Relaxed crystal structures

TiRhP (Pnma), relaxed in r2SCAN:
{"group": "Pnma", "cell": {"a": 6.232, "b": 3.675, "c": 7.163}, "sites": [["Ti", "4c", 0.0286, 0.25, 0.1757], ["Rh", "4c", 0.1455, 0.25, 0.5645], ["P", "4c", 0.2551, 0.25, 0.8762]]}

RhSi3P3 (Cm), relaxed in r2SCAN:
{"group": "Cm", "cell": {"a": 6.633, "b": 7.231, "c": 5.527, "beta": 118.25}, "sites": [["Rh", "2a", 0, 0, 0], ["Si", "4b", 0.0657, 0.2192, 0.3445], ["Si", "2a", 0.5982, 0, 0.8666], ["P", "4b", 0.9334, 0.2287, 0.6504], ["P", "2a", 0.4253, 0, 0.1417]]}

RhSi3P3 (R3m), relaxed in r2SCAN:
{"group": "R3m", "cell": {"a": 7.312, "c": 7.715}, "sites": [["Rh", "3a", 0, 0, 0], ["Si", "9b", 0.1566, 0.3132, 0.1802], ["P", "9b", 0.8396, 0.6792, 0.8019]]}

RhPSe (Pmn21), relaxed in r2SCAN:
{"group": "Pmn2_1", "cell": {"a": 3.648, "b": 4.792, "c": 5.824}, "sites": [["Rh", "2a", 0, 0.275, 0.004], ["P", "2a", 0, 0.4532, 0.3784], ["Se", "2a", 0, 0.0613, 0.6157]]}

RhPSe (R3), relaxed in r2SCAN:
{"group": "R3", "cell": {"a": 8.244, "c": 10.1}, "sites": [["Rh", "3a", 0, 0, 0.986], ["Rh", "9b", 0.1879, 0.8414, 0.3304], ["P", "3a", 0, 0, 0.6166], ["P", "9b", 0.5729, 0.6549, 0.5342], ["Se", "3a", 0, 0, 0.3874], ["Se", "9b", 0.4215, 0.3492, 0.4591]]}

RhPSe (P213), relaxed in r2SCANh:
{"group": "P2_13", "cell": {"a": 5.806}, "sites": [["Rh", "4a", 0.9867, 0.9867, 0.9867], ["P", "4a", 0.3863, 0.3863, 0.3863], ["Se", "4a", 0.6148, 0.6148, 0.6148]]}
